Relaxed surfaces of TaZnPt6 (P4/mmm)

Miller indices refer to the conventional cell with roughly a = 5.6 Å, c = 3.9 Å. A slab's termination, or an adsorbate's site, needn't be the most stable one. Unless it was free, the lattice is the bulk crystal's, which may come from another functional.

A (201) slab (30 Pt, 5 Ta and 5 Zn atoms), relaxed in r2SCAN:
40
Lattice="5.5767 0 0 0 9.5947 0 0 0 24.0024" pbc="T T F"
Pt 1.361 5.568 7.445
Pt 4.216 5.568 7.445
Zn 2.788 7.982 7.43
Pt 1.413 0.849 7.497
Pt 4.163 0.849 7.497
Pt 2.788 3.166 7.476
Pt 0 7.973 7.47
Ta 0 3.182 7.603
Ta 0 6.385 9.596
Pt 0 1.553 9.741
Zn 2.788 1.564 9.706
Pt 1.381 3.99 9.737
Pt 4.195 3.99 9.737
Pt 2.788 6.357 9.776
Pt 1.382 8.746 9.757
Pt 4.195 8.746 9.757
Pt 1.373 2.323 12.008
Pt 4.204 2.323 12.008
Pt 0 4.733 12.001
Zn 2.788 4.733 12.001
Pt 1.373 7.143 11.994
Pt 4.204 7.143 11.994
Ta 0 9.53 12.001
Pt 2.788 9.53 12.001
Pt 1.382 0.72 14.245
Pt 4.195 0.72 14.245
Pt 2.788 3.108 14.226
Pt 1.381 5.476 14.266
Pt 4.195 5.476 14.266
Pt 0 7.912 14.261
Zn 2.788 7.902 14.296
Ta 0 3.081 14.406
Ta 0 6.283 16.399
Pt 0 1.492 16.533
Pt 2.788 6.299 16.527
Pt 1.413 8.616 16.506
Pt 4.163 8.616 16.506
Zn 2.788 1.483 16.573
Pt 1.361 3.898 16.557
Pt 4.216 3.898 16.557

A (100) slab (36 Pt, 6 Ta and 6 Zn atoms), relaxed in r2SCAN:
48
Lattice="5.5767 0 0 0 7.8076 0 0 0 31.63" pbc="T T F"
Pt 0 0 7.607
Zn 2.788 0 7.641
Pt 1.369 1.977 8.863
Pt 4.207 1.977 8.863
Pt 1.369 5.831 8.863
Pt 4.207 5.831 8.863
Ta 0 0 10.156
Ta 0 3.904 10.201
Pt 2.788 3.904 10.178
Pt 2.788 0 10.344
Pt 1.383 1.968 11.639
Pt 4.194 1.968 11.639
Pt 1.383 5.84 11.639
Pt 4.194 5.84 11.639
Pt 0 0 13.036
Zn 2.788 0 13.045
Pt 0 3.904 13.023
Zn 2.788 3.904 13.009
Pt 1.377 1.951 14.443
Pt 4.2 1.951 14.443
Pt 1.377 5.857 14.443
Pt 4.2 5.857 14.443
Ta 0 0 15.811
Pt 2.788 0 15.828
Ta 0 3.904 15.819
Pt 2.788 3.904 15.802
Pt 1.377 1.953 17.187
Pt 4.2 1.953 17.187
Pt 1.377 5.854 17.187
Pt 4.2 5.854 17.187
Pt 0 0 18.607
Zn 2.788 0 18.621
Pt 0 3.904 18.594
Zn 2.788 3.904 18.585
Pt 1.383 1.936 19.991
Pt 4.194 1.936 19.991
Pt 1.383 5.871 19.991
Pt 4.194 5.871 19.991
Pt 2.788 3.904 21.286
Ta 0 0 21.429
Pt 2.788 0 21.452
Ta 0 3.904 21.474
Pt 1.369 1.927 22.767
Pt 4.207 1.927 22.767
Pt 1.369 5.88 22.767
Pt 4.207 5.88 22.767
Pt 0 3.904 24.023
Zn 2.788 3.904 23.989

A (301) slab (84 Pt, 14 Ta and 14 Zn atoms), relaxed in r2SCAN:
112
Lattice="5.5767 0 0 0 25.9426 0 0 0 26.6483" pbc="T T F"
Pt 0 24.588 7.524
Zn 2.788 24.572 7.553
Pt 1.369 22.259 7.861
Pt 4.208 22.259 7.861
Pt 1.35 9.326 7.961
Pt 4.226 9.326 7.961
Pt 2.788 19.961 8.318
Pt 2.788 7.006 8.381
Ta 0 7.091 8.526
Ta 0 19.999 8.465
Pt 1.417 17.698 8.75
Pt 4.16 17.698 8.75
Pt 1.412 4.755 8.762
Pt 4.165 4.755 8.762
Zn 2.788 2.375 9.008
Pt 0 2.366 9.128
Pt 0 15.303 9.135
Zn 2.788 15.296 9.059
Pt 1.398 0.026 9.438
Pt 4.178 0.026 9.438
Pt 1.359 12.958 9.498
Pt 4.218 12.958 9.498
Ta 0 23.556 9.84
Ta 0 10.621 9.894
Pt 2.788 10.636 9.964
Pt 2.788 23.548 9.997
Pt 1.382 21.216 10.417
Pt 4.195 21.216 10.417
Pt 1.393 8.28 10.471
Pt 4.184 8.28 10.471
Zn 2.788 5.865 10.825
Pt 0 18.808 10.843
Zn 2.788 18.823 10.793
Pt 0 5.856 10.866
Pt 1.383 3.486 11.252
Pt 4.193 3.486 11.252
Pt 1.382 16.443 11.257
Pt 4.194 16.443 11.257
Ta 0 1.126 11.51
Ta 0 14.081 11.508
Pt 2.788 1.122 11.574
Pt 2.788 14.09 11.655
Pt 1.38 11.751 12.044
Pt 4.197 11.751 12.044
Pt 1.369 24.72 12.001
Pt 4.208 24.72 12.001
Pt 0 9.417 12.538
Pt 0 22.36 12.513
Zn 2.788 22.372 12.524
Zn 2.788 9.42 12.58
Pt 1.376 19.989 12.929
Pt 4.2 19.989 12.929
Pt 1.378 7.037 12.961
Pt 4.199 7.037 12.961
Ta 0 4.652 13.324
Pt 2.788 4.652 13.324
Ta 0 17.623 13.324
Pt 2.788 17.623 13.324
Pt 1.378 2.266 13.687
Pt 4.199 2.266 13.687
Pt 1.376 15.257 13.719
Pt 4.2 15.257 13.719
Pt 0 12.886 14.136
Zn 2.788 12.873 14.124
Pt 0 25.829 14.111
Zn 2.788 25.826 14.068
Pt 1.369 10.526 14.647
Pt 4.208 10.526 14.647
Pt 1.38 23.495 14.605
Pt 4.197 23.495 14.605
Pt 2.788 21.156 14.993
Ta 0 8.177 15.138
Pt 2.788 8.182 15.074
Ta 0 21.165 15.14
Pt 1.383 5.817 15.396
Pt 4.193 5.817 15.396
Pt 1.382 18.803 15.391
Pt 4.194 18.803 15.391
Pt 0 3.447 15.782
Zn 2.788 3.438 15.823
Pt 0 16.438 15.805
Zn 2.788 16.423 15.855
Pt 1.393 1.023 16.177
Pt 4.184 1.023 16.177
Pt 1.382 14.03 16.232
Pt 4.195 14.03 16.232
Pt 2.788 11.698 16.652
Pt 2.788 24.61 16.684
Ta 0 11.69 16.808
Ta 0 24.625 16.755
Pt 1.398 9.277 17.21
Pt 4.178 9.277 17.21
Pt 1.359 22.288 17.151
Pt 4.218 22.288 17.151
Pt 0 6.938 17.52
Pt 0 19.943 17.514
Zn 2.788 6.928 17.64
Zn 2.788 19.95 17.589
Pt 1.412 4.548 17.886
Pt 4.165 4.548 17.886
Pt 1.417 17.548 17.898
Pt 4.16 17.548 17.898
Ta 0 2.213 18.122
Ta 0 15.246 18.184
Pt 2.788 2.298 18.268
Pt 2.788 15.285 18.33
Pt 1.35 25.92 18.687
Pt 4.226 25.92 18.687
Pt 1.369 12.986 18.788
Pt 4.208 12.986 18.788
Pt 0 10.658 19.124
Zn 2.788 10.674 19.095

A (301) slab (42 Pt, 7 Ta and 7 Zn atoms), relaxed in r2SCAN with the first 20 atoms held:
56
Lattice="5.5767 0 0 0 12.9713 0 0 0 26.214" pbc="T T F"
Ta 0 4.652 11.212
Pt 2.788 4.652 11.212
Pt 1.378 2.297 11.616
Pt 4.199 2.297 11.616
Pt 0 12.9 12.051
Zn 2.788 12.9 12.051
Pt 1.378 10.531 12.485
Pt 4.199 10.531 12.485
Ta 0 8.176 12.89
Pt 2.788 8.176 12.89
Pt 1.378 5.822 13.295
Pt 4.199 5.822 13.295
Pt 0 3.453 13.729
Zn 2.788 3.453 13.729
Pt 1.378 1.084 14.163
Pt 4.199 1.084 14.163
Ta 0 11.701 14.568
Pt 2.788 11.701 14.568
Pt 1.378 9.346 14.973
Pt 4.199 9.346 14.973
Pt 1.352 12.835 7.505
Pt 4.224 12.835 7.505
Pt 2.788 10.494 7.909
Ta 0 10.578 8.049
Pt 1.411 8.238 8.311
Pt 4.166 8.238 8.311
Zn 2.788 5.857 8.628
Pt 0 5.842 8.746
Pt 1.354 3.517 9.114
Pt 4.223 3.517 9.114
Ta 0 1.174 9.434
Pt 2.788 1.177 9.53
Pt 1.391 11.775 9.985
Pt 4.186 11.775 9.985
Zn 2.788 9.359 10.35
Pt 0 9.355 10.396
Pt 1.384 7.001 10.831
Pt 4.193 7.001 10.831
Pt 0 6.988 15.388
Zn 2.788 6.983 15.451
Pt 1.382 4.592 15.817
Pt 4.194 4.592 15.817
Pt 2.788 2.246 16.186
Ta 0 2.23 16.355
Pt 1.394 12.796 16.699
Pt 4.183 12.796 16.699
Pt 0 10.475 17.052
Zn 2.788 10.473 17.175
Pt 1.415 8.09 17.486
Pt 4.162 8.09 17.486
Ta 0 5.787 17.771
Pt 2.788 5.823 17.921
Pt 1.369 3.509 18.348
Pt 4.207 3.509 18.348
Pt 0 1.169 18.649
Zn 2.788 1.187 18.609

A (101) slab (48 Pt, 8 Ta and 8 Zn atoms), relaxed in r2SCAN:
64
Lattice="5.5767 0 0 0 13.6145 0 0 0 27.6923" pbc="T T F"
Pt 0 11.277 7.61
Zn 2.788 11.526 7.551
Pt 1.409 0.063 8.327
Pt 4.168 0.063 8.327
Pt 1.419 6.988 8.449
Pt 4.158 6.988 8.449
Pt 2.788 9.279 8.787
Pt 2.788 2.235 9.011
Ta 0 9.103 9.061
Ta 0 2.224 9.172
Pt 1.363 4.484 9.721
Pt 4.214 4.484 9.721
Pt 1.385 11.342 9.925
Pt 4.192 11.342 9.925
Zn 2.788 0.005 10.636
Pt 0 6.698 10.697
Zn 2.788 6.722 10.689
Pt 0 13.604 10.678
Pt 1.378 2.282 11.448
Pt 4.198 2.282 11.448
Pt 1.381 9.03 11.406
Pt 4.196 9.03 11.406
Ta 0 4.504 12.168
Pt 2.788 4.484 12.254
Ta 0 11.271 12.273
Pt 2.788 11.271 12.263
Pt 1.374 6.733 13.071
Pt 4.202 6.733 13.071
Pt 1.381 13.537 13.052
Pt 4.196 13.537 13.052
Pt 0 8.999 13.834
Zn 2.788 9.002 13.828
Pt 0 2.195 13.858
Zn 2.788 2.192 13.864
Pt 1.374 4.461 14.622
Pt 4.202 4.461 14.622
Pt 1.381 11.271 14.641
Pt 4.196 11.271 14.641
Pt 2.788 6.709 15.439
Ta 0 13.537 15.42
Pt 2.788 13.537 15.429
Ta 0 6.69 15.525
Pt 1.378 8.911 16.245
Pt 4.198 8.911 16.245
Pt 1.381 2.164 16.287
Pt 4.196 2.164 16.287
Pt 0 4.496 16.995
Zn 2.788 4.472 17.003
Pt 0 11.204 17.015
Zn 2.788 11.189 17.056
Pt 1.385 13.467 17.767
Pt 4.192 13.467 17.767
Pt 1.363 6.71 17.971
Pt 4.214 6.71 17.971
Ta 0 8.969 18.52
Ta 0 2.091 18.632
Pt 2.788 8.959 18.682
Pt 2.788 1.915 18.905
Pt 1.419 4.205 19.243
Pt 4.158 4.205 19.243
Pt 1.409 11.131 19.366
Pt 4.168 11.131 19.366
Zn 2.788 13.282 20.141
Pt 0 13.532 20.083

A (311) slab (42 Pt, 7 Ta and 7 Zn atoms), relaxed in r2SCAN with the first 20 atoms held:
56
Lattice="6.8073 0 0 0.0911 11.0972 0 0 0 26.1311" pbc="T T F"
Pt 0.082 2.734 11.44
Ta 0.091 5.492 11.449
Zn 0.137 11.041 11.449
Pt 0.101 8.25 11.458
Pt 2.339 4.101 12.234
Pt 2.33 1.326 12.253
Pt 2.375 6.875 12.253
Pt 2.411 9.649 12.271
Pt 4.65 5.499 13.047
Zn 4.614 2.709 13.056
Ta 4.66 8.257 13.056
Pt 4.669 11.015 13.066
Pt 0.101 6.866 13.841
Pt 0.082 1.317 13.878
Pt 0.091 4.091 13.86
Pt 0.137 9.64 13.86
Pt 2.339 2.683 14.673
Zn 2.375 5.474 14.663
Pt 2.411 8.264 14.654
Ta 2.421 11.022 14.663
Pt 2.445 1.336 7.59
Pt 4.589 2.798 8.29
Pt 4.621 8.42 8.349
Zn 4.707 5.512 8.391
Ta 4.538 0.005 8.454
Pt 0.042 1.309 9.003
Pt 0.116 4.112 9.07
Pt 0.095 6.847 9.088
Pt 0.09 9.725 9.074
Zn 2.301 8.212 9.541
Ta 2.349 2.758 9.766
Pt 2.364 5.444 9.75
Pt 2.372 10.947 9.809
Pt 4.565 1.342 10.656
Pt 4.605 4.113 10.704
Pt 4.597 6.889 10.677
Pt 4.644 9.641 10.697
Pt 4.615 1.312 15.429
Pt 4.634 6.845 15.433
Pt 4.702 9.626 15.424
Pt 4.628 4.067 15.459
Pt 0.163 5.437 16.219
Pt 0.2 10.973 16.255
Ta 0.077 2.671 16.355
Zn 0.235 8.365 16.475
Pt 2.328 1.289 17.081
Pt 2.364 4.08 17.128
Pt 2.492 9.669 17.056
Pt 2.433 6.783 17.159
Ta 4.719 5.456 17.707
Pt 4.698 8.205 17.784
Zn 4.659 10.998 17.838
Pt 4.553 2.724 17.897
Pt 6.684 1.293 18.498
Pt 6.824 6.764 18.51
Pt 6.779 4.012 18.619

A (211) slab (60 Pt, 10 Ta and 10 Zn atoms), relaxed in r2SCAN:
80
Lattice="9.5947 0 0 -3.2413 12.0412 0 0 0 25.4084" pbc="T T F"
Zn 4.73 10.16 7.631
Pt -0.11 10.171 7.664
Pt 4.131 2.919 8.099
Pt 8.716 2.928 8.115
Pt 2.351 8.942 8.052
Pt 7.115 9 8.066
Pt 1.529 1.621 8.546
Pt 4.707 7.675 8.523
Ta 6.383 1.735 8.686
Ta -0.061 7.783 8.675
Pt 8.723 0.35 8.839
Pt 4.003 0.379 9.003
Pt 2.3 6.437 9.003
Pt 7.187 6.436 9.044
Zn 4.735 5.178 9.257
Zn -1.758 11.203 9.425
Pt 3.126 11.208 9.43
Pt -0.096 5.168 9.49
Pt 2.322 3.875 10.048
Pt 7.035 3.915 9.98
Pt 0.787 9.892 10.143
Pt 5.501 9.874 10.13
Ta -0.023 2.546 10.522
Ta 3.142 8.514 10.525
Pt -1.681 8.596 10.632
Pt 4.711 2.571 10.654
Pt 2.311 1.303 11.139
Pt 7.181 1.307 11.105
Pt 5.497 7.298 11.146
Pt 0.726 7.277 11.155
Zn 4.751 0.013 11.619
Zn 7.923 5.991 11.624
Pt 3.111 5.988 11.695
Pt 6.277 12.037 11.653
Pt 0.724 4.659 12.15
Pt 5.519 4.717 12.19
Pt -0.926 10.725 12.2
Pt 3.897 10.715 12.154
Ta 3.112 3.42 12.704
Pt 7.909 3.42 12.704
Pt 1.491 9.441 12.704
Ta 6.289 9.441 12.704
Pt 0.705 2.124 13.218
Pt 3.909 8.157 13.209
Pt 5.5 2.182 13.258
Pt -0.914 8.168 13.254
Pt 3.113 0.852 13.714
Zn 7.896 0.85 13.784
Zn 1.473 6.828 13.789
Pt 6.301 6.845 13.755
Pt -0.957 5.534 14.303
Pt 3.913 5.538 14.269
Pt -2.514 11.584 14.263
Pt 2.257 11.605 14.254
Pt 1.513 4.27 14.754
Pt 4.664 10.286 14.776
Ta 6.247 4.295 14.887
Ta -0.159 10.368 14.884
Pt 2.196 8.99 15.265
Pt 7.077 9.008 15.279
Pt 8.784 2.926 15.428
Pt 3.902 2.966 15.36
Pt 6.32 1.673 15.919
Pt -0.144 7.674 15.979
Zn 4.74 7.679 15.983
Zn 1.489 1.663 16.151
Pt 3.924 0.404 16.406
Pt 8.632 0.405 16.364
Pt 2.221 6.462 16.405
Pt 7.096 6.491 16.57
Ta -0.159 5.106 16.723
Ta 3.043 11.099 16.734
Pt 4.695 5.22 16.863
Pt -1.724 11.207 16.886
Pt 2.093 3.922 17.31
Pt 7.102 3.913 17.293
Pt 5.463 9.882 17.343
Pt 0.632 9.941 17.357
Pt 3.093 8.711 17.744
Zn -1.748 8.722 17.778

A (221) slab (36 Pt, 6 Ta and 6 Zn atoms), relaxed in r2SCAN:
48
Lattice="7.8866 0 0 3.9433 8.7469 0 0 0 25.4595" pbc="T T F"
Pt 5.86 0.179 7.628
Pt 3.96 4.24 7.613
Zn 7.887 1.69 8.336
Pt 9.825 6.043 8.4
Ta 3.996 1.739 8.538
Pt 5.951 5.953 8.505
Pt 5.988 3.313 9.116
Pt 1.9 3.407 9.097
Pt 3.954 7.819 9.243
Pt 7.82 7.821 9.174
Pt 1.93 0.823 9.938
Zn 7.921 5.135 10.017
Ta 3.916 5.213 9.997
Pt 5.904 0.769 10.19
Pt 3.915 2.58 10.991
Pt 7.897 2.56 10.963
Pt 9.875 6.898 10.987
Pt 5.897 6.996 10.995
Pt 5.912 4.319 11.816
Zn 7.85 8.668 11.792
Pt 1.984 4.293 11.891
Ta 3.959 8.658 11.884
Pt 1.92 1.655 12.711
Pt 5.966 1.688 12.748
Pt 7.875 6.035 12.744
Pt 3.955 6.054 12.716
Ta 7.871 3.432 13.575
Pt 5.918 7.771 13.644
Pt 9.846 7.797 13.569
Zn 3.98 3.422 13.668
Pt 3.971 0.763 14.469
Pt 7.876 0.783 14.497
Pt 5.933 5.093 14.465
Pt 9.841 5.192 14.473
Pt 1.983 2.573 15.27
Zn 3.909 6.954 15.443
Pt 5.957 2.519 15.522
Ta 7.914 6.877 15.463
Pt 7.876 4.271 16.217
Pt 1.899 0.03 16.343
Pt 4.01 4.269 16.286
Pt 9.93 8.683 16.363
Ta 3.891 1.604 16.921
Pt 5.879 6.137 16.955
Zn 7.886 1.653 17.124
Pt 9.892 6.047 17.06
Pt 2.026 3.164 17.831
Pt 7.87 7.85 17.846

A (320) slab (84 Pt, 14 Ta and 14 Zn atoms), relaxed in r2SCAN:
112
Lattice="7.8076 0 0 0 20.107 0 0 0 25.7268" pbc="T T F"
Zn 0 19.382 7.711
Pt 0 9.228 7.75
Pt 1.871 1.331 7.867
Pt 5.937 1.331 7.867
Pt 1.94 11.164 7.948
Pt 5.867 11.164 7.948
Ta 0 3.062 8.393
Ta 3.904 3.074 8.391
Pt 3.904 13.12 8.358
Pt 0 13.199 8.381
Pt 1.959 4.909 8.567
Pt 5.848 4.909 8.567
Zn 3.904 6.857 8.818
Pt 1.956 15.033 8.816
Pt 5.852 15.033 8.816
Zn 0 6.904 8.908
Pt 0 17.026 8.994
Pt 3.904 16.905 9.106
Pt 2.185 8.774 9.267
Pt 5.623 8.774 9.267
Pt 1.983 18.927 9.346
Pt 5.824 18.927 9.346
Pt 3.904 0.747 9.699
Ta 0 10.844 9.716
Ta 3.904 10.808 9.682
Pt 0 0.79 9.881
Pt 1.971 2.719 10.196
Pt 5.837 2.719 10.196
Pt 1.946 12.718 10.203
Pt 5.862 12.718 10.203
Pt 0 4.687 10.524
Pt 3.904 4.689 10.534
Zn 0 14.721 10.589
Zn 3.904 14.662 10.598
Pt 1.95 6.574 10.923
Pt 5.857 6.574 10.923
Pt 1.933 16.679 10.951
Pt 5.875 16.679 10.951
Pt 0 8.489 11.199
Ta 0 18.533 11.206
Ta 3.904 18.547 11.244
Pt 3.904 8.471 11.342
Pt 1.931 10.393 11.643
Pt 5.877 10.393 11.643
Pt 1.977 0.37 11.705
Pt 5.83 0.37 11.705
Zn 0 2.348 12.148
Zn 3.904 2.329 12.143
Pt 3.904 12.29 12.096
Pt 0 12.352 12.116
Pt 1.973 4.29 12.496
Pt 5.835 4.29 12.496
Pt 1.969 14.276 12.517
Pt 5.839 14.276 12.517
Ta 0 6.187 12.852
Ta 3.904 6.186 12.874
Pt 0 16.229 12.869
Pt 3.904 16.252 12.858
Pt 1.931 8.084 13.231
Pt 5.877 8.084 13.231
Pt 1.935 18.204 13.209
Pt 5.872 18.204 13.209
Pt 3.904 0.022 13.611
Pt 0 0.084 13.631
Zn 0 10.045 13.584
Zn 3.904 10.025 13.579
Pt 1.927 12.003 14.022
Pt 5.881 12.003 14.022
Pt 1.973 1.981 14.084
Pt 5.834 1.981 14.084
Pt 0 3.902 14.385
Pt 3.904 3.885 14.528
Ta 0 13.933 14.483
Ta 3.904 13.948 14.521
Pt 1.954 5.8 14.804
Pt 5.854 5.8 14.804
Pt 1.971 15.801 14.776
Pt 5.837 15.801 14.776
Zn 0 17.818 15.128
Zn 3.904 17.759 15.138
Pt 0 7.685 15.193
Pt 3.904 7.687 15.203
Pt 1.933 9.654 15.531
Pt 5.875 9.654 15.531
Pt 1.958 19.762 15.524
Pt 5.85 19.762 15.524
Pt 3.904 11.583 15.846
Ta 3.904 1.53 16.011
Ta 0 1.565 16.045
Pt 0 11.626 16.028
Pt 1.92 13.554 16.381
Pt 5.887 13.554 16.381
Pt 1.719 3.599 16.46
Pt 6.088 3.599 16.46
Pt 0 15.576 16.621
Pt 3.904 15.454 16.733
Zn 3.904 5.469 16.818
Zn 0 5.517 16.909
Pt 1.948 17.448 16.911
Pt 5.86 17.448 16.911
Pt 1.945 7.465 17.16
Pt 5.863 7.465 17.16
Ta 0 9.299 17.336
Ta 3.904 9.311 17.333
Pt 3.904 19.281 17.346
Pt 0 19.36 17.369
Pt 1.963 1.21 17.779
Pt 5.844 1.21 17.779
Pt 2.033 11.043 17.86
Pt 5.774 11.043 17.86
Pt 3.904 3.145 17.977
Zn 3.904 13.099 18.016

A (311) slab (42 Pt, 7 Ta and 7 Zn atoms), relaxed in r2SCAN with the first 24 atoms held:
56
Lattice="6.8073 0 0 0.0911 11.0972 0 0 0 25.3744" pbc="T T F"
Pt 2.32 1.354 10.702
Pt 2.33 4.129 10.683
Pt 2.339 6.903 10.664
Pt 2.375 9.677 10.683
Pt 4.578 2.721 11.496
Zn 4.614 5.511 11.487
Pt 4.65 8.302 11.477
Ta 4.66 11.06 11.487
Pt 0.046 1.345 12.29
Pt 0.082 4.119 12.309
Pt 0.091 6.894 12.29
Pt 0.101 9.668 12.271
Ta 2.33 2.727 13.094
Pt 2.339 5.486 13.103
Zn 2.375 8.276 13.094
Pt 2.411 11.067 13.084
Pt 4.578 1.336 13.878
Pt 4.614 4.11 13.897
Pt 4.65 6.884 13.916
Pt 4.66 9.658 13.897
Pt 0.082 2.734 14.691
Ta 0.091 5.492 14.701
Pt 0.101 8.25 14.71
Zn 0.137 11.041 14.701
Pt 0.169 6.947 7.541
Pt 0.292 9.736 7.606
Pt 0.222 1.369 7.726
Pt 0.129 4.1 7.664
Pt 2.396 8.256 8.229
Zn 2.525 11.092 8.161
Pt 2.367 2.803 8.275
Ta 2.242 5.519 8.41
Pt 4.546 1.35 9.036
Pt 4.542 4.219 8.981
Pt 4.598 6.908 9.019
Pt 4.632 9.688 9.056
Ta 0.093 8.313 9.777
Zn 6.789 2.754 9.917
Pt 6.806 5.56 9.917
Pt 6.866 11.048 9.946
Pt 2.396 1.354 15.487
Pt 2.385 4.101 15.466
Pt 2.385 6.872 15.451
Pt 2.426 9.644 15.489
Ta 4.646 8.242 16.314
Pt 4.603 5.538 16.415
Pt 4.611 10.995 16.519
Zn 4.64 2.768 16.622
Pt 0.018 1.234 17.032
Pt 0.046 4.138 17.055
Pt 6.848 6.866 17.074
Pt 6.885 9.665 17.068
Zn 2.251 5.472 17.73
Ta 2.327 11.037 17.682
Pt 2.296 2.588 17.808
Pt 2.435 8.329 17.807
